Relaxed crystal structures

Ag2Te2O7 (Imma), relaxed in r2SCAN:
{"group": "Imma", "cell": {"a": 7.299, "b": 10.229, "c": 7.578}, "sites": [["Ag", "4a", 0, 0, 0], ["Ag", "4d", 0.25, 0.25, 0.75], ["Te", "4c", 0.25, 0.25, 0.25], ["Te", "4b", 0, 0, 0.5], ["O", "4e", 0, 0.25, 0.1606], ["O", "8h", 0, 0.4163, 0.7174], ["O", "16j", 0.2023, 0.3795, 0.4269]]}

Ag3SO4 (Fm-3m), relaxed in r2SCAN:
{"group": "Fm-3m", "cell": {"a": 9.587}, "sites": [["Ag", "24e", 0.2051, 0, 0], ["S", "8c", 0.25, 0.25, 0.25], ["O", "32f", 0.3397, 0.3397, 0.3397]]}

Ag3S2O7 (P-1), relaxed in r2SCAN:
{"group": "P-1", "cell": {"a": 7.499, "b": 8.652, "c": 7.1, "alpha": 61.55, "beta": 67.28, "gamma": 59.86}, "sites": [["Ag", "2i", 0.2685, 0.0034, 0.9388], ["Ag", "2i", 0.8843, 0.1678, 0.1772], ["Ag", "2i", 0.0681, 0.7766, 0.2687], ["S", "2i", 0.2379, 0.2962, 0.1768], ["S", "2i", 0.4185, 0.331, 0.4484], ["O", "2i", 0.4247, 0.2236, 0.302], ["O", "2i", 0.3587, 0.1815, 0.0372], ["O", "2i", 0.1741, 0.4995, 0.067], ["O", "2i", 0.0724, 0.2367, 0.3439], ["O", "2i", 0.6246, 0.208, 0.5039], ["O", "2i", 0.2408, 0.3179, 0.6265], ["O", "2i", 0.3946, 0.5244, 0.3032]]}

AgTeO3 (P21/m), relaxed in r2SCAN:
{"group": "P2_1/m", "cell": {"a": 5.484, "b": 7.414, "c": 6.94, "beta": 101.41}, "sites": [["Ag", "2a", 0, 0, 0], ["Ag", "2e", 0.43, 0.25, 0.1774], ["Te", "2c", 0, 0, 0.5], ["Te", "2e", 0.5171, 0.25, 0.6816], ["O", "2e", 0.6612, 0.25, 0.9447], ["O", "2e", 0.9021, 0.25, 0.4367], ["O", "4f", 0.2271, 0.0108, 0.3253], ["O", "4f", 0.2626, 0.0639, 0.7223]]}

Ag2TeO4 (Pbcn), relaxed in r2SCAN:
{"group": "Pbcn", "cell": {"a": 5.544, "b": 13.882, "c": 5.057}, "sites": [["Ag", "4c", 0, 0.3611, 0.25], ["Ag", "4c", 0, 0.7634, 0.25], ["Te", "4c", 0, 0.0657, 0.25], ["O", "8d", 0.1913, 0.041, 0.5675], ["O", "8d", 0.2059, 0.1576, 0.1003]]}

Ag4TeO4(SO4) (C2/c), relaxed in r2SCAN:
{"group": "C2/c", "cell": {"a": 11.025, "b": 14.904, "c": 5.118, "beta": 112.27}, "sites": [["Ag", "8f", 0.2885, 0.0918, 0.0753], ["Ag", "4e", 0, 0.7908, 0.25], ["Ag", "4d", 0.25, 0.25, 0.5], ["Te", "4e", 0, 0.0604, 0.25], ["S", "4e", 0, 0.3887, 0.25], ["O", "8f", 0.1022, 0.0397, 0.6535], ["O", "8f", 0.1169, 0.1449, 0.2045], ["O", "8f", 0.444, 0.1696, 0.4938], ["O", "8f", 0.3939, 0.056, 0.7739]]}

Ag4TeO4(SO4) (Cc), relaxed in r2SCAN:
{"group": "Cc", "cell": {"a": 11.13, "b": 14.692, "c": 5.109, "beta": 113.3}, "sites": [["Ag", "4a", 0, 0.0914, 0], ["Ag", "4a", 0.04, 0.257, 0.6524], ["Ag", "4a", 0.0786, 0.3993, 0.132], ["Ag", "4a", 0.3357, 0.2153, 0.3782], ["Te", "4a", 0.2879, 0.0617, 0.8583], ["S", "4a", 0.2792, 0.3902, 0.7983], ["O", "4a", 0.172, 0.4478, 0.8042], ["O", "4a", 0.175, 0.1477, 0.9128], ["O", "4a", 0.1861, 0.0403, 0.4516], ["O", "4a", 0.2241, 0.3268, 0.5471], ["O", "4a", 0.3323, 0.3351, 0.0643], ["O", "4a", 0.3858, 0.4442, 0.7737], ["O", "4a", 0.3904, 0.0397, 0.267], ["O", "4a", 0.4069, 0.1465, 0.8239]]}

AgTeO3 (R3), relaxed in r2SCAN:
{"group": "R3", "cell": {"a": 5.561, "c": 16.239}, "sites": [["Ag", "3a", 0, 0, 0.355], ["Ag", "3a", 0, 0, 0.6283], ["Te", "3a", 0, 0, 0.15], ["Te", "3a", 0, 0, 0.8294], ["O", "9b", 0.2734, -0.0177, 0.2169], ["O", "9b", 0.3328, 0.2571, 0.0837]]}

AgTeO3 (R-3), relaxed in r2SCAN:
{"group": "R-3", "cell": {"a": 5.65, "c": 13.857}, "sites": [["Ag", "6c", 0, 0, 0.2504], ["Te", "3a", 0, 0, 0], ["Te", "3b", 0, 0, 0.5], ["O", "18f", 0.0216, 0.4238, 0.2473]]}

Ag2Te4O11 (Pmmn), relaxed in r2SCAN:
{"group": "Pmmn", "origin": 2, "cell": {"a": 11.674, "b": 7.327, "c": 5.688}, "sites": [["Ag", "2a", 0.25, 0.25, -0.0092], ["Ag", "2b", 0.25, 0.75, 0.8165], ["Te", "4c", 0, 0, 0], ["Te", "4f", 0.0873, 0.25, 0.4917], ["O", "2a", 0.25, 0.25, 0.514], ["O", "4f", 0.9407, 0.25, 0.9823], ["O", "8g", 0.1128, 0.0394, 0.7616], ["O", "8g", 0.1132, 0.0591, 0.2355]]}

Ag2Te4O11 (P-1), relaxed in r2SCANh:
{"group": "P-1", "cell": {"a": 7.278, "b": 7.367, "c": 9.658, "alpha": 95.31, "beta": 93.25, "gamma": 119.49}, "sites": [["Ag", "2i", 0.0108, 0.3206, 0.1515], ["Ag", "2i", 0.2319, 0.2217, 0.4887], ["Te", "2i", 0.0041, 0.8168, 0.1709], ["Te", "2i", 0.2249, 0.7151, 0.4979], ["Te", "2i", 0.486, 0.6895, 0.8104], ["Te", "2i", 0.4894, 0.1939, 0.8136], ["O", "2i", 0.0587, 0.7989, 0.3609], ["O", "2i", 0.08, 0.4404, 0.4009], ["O", "2i", 0.2056, 0.1088, 0.7432], ["O", "2i", 0.2147, 0.5046, 0.8598], ["O", "2i", 0.2329, 0.1314, 0.2333], ["O", "2i", 0.2299, 0.7303, 0.1245], ["O", "2i", 0.3891, 0.8939, 0.8004], ["O", "2i", 0.3961, 0.1848, 0.9972], ["O", "2i", 0.3952, 0.5974, 0.6161], ["O", "2i", 0.4137, 0.5076, 0.1694], ["O", "2i", 0.4643, 0.8096, 0.3801]]}
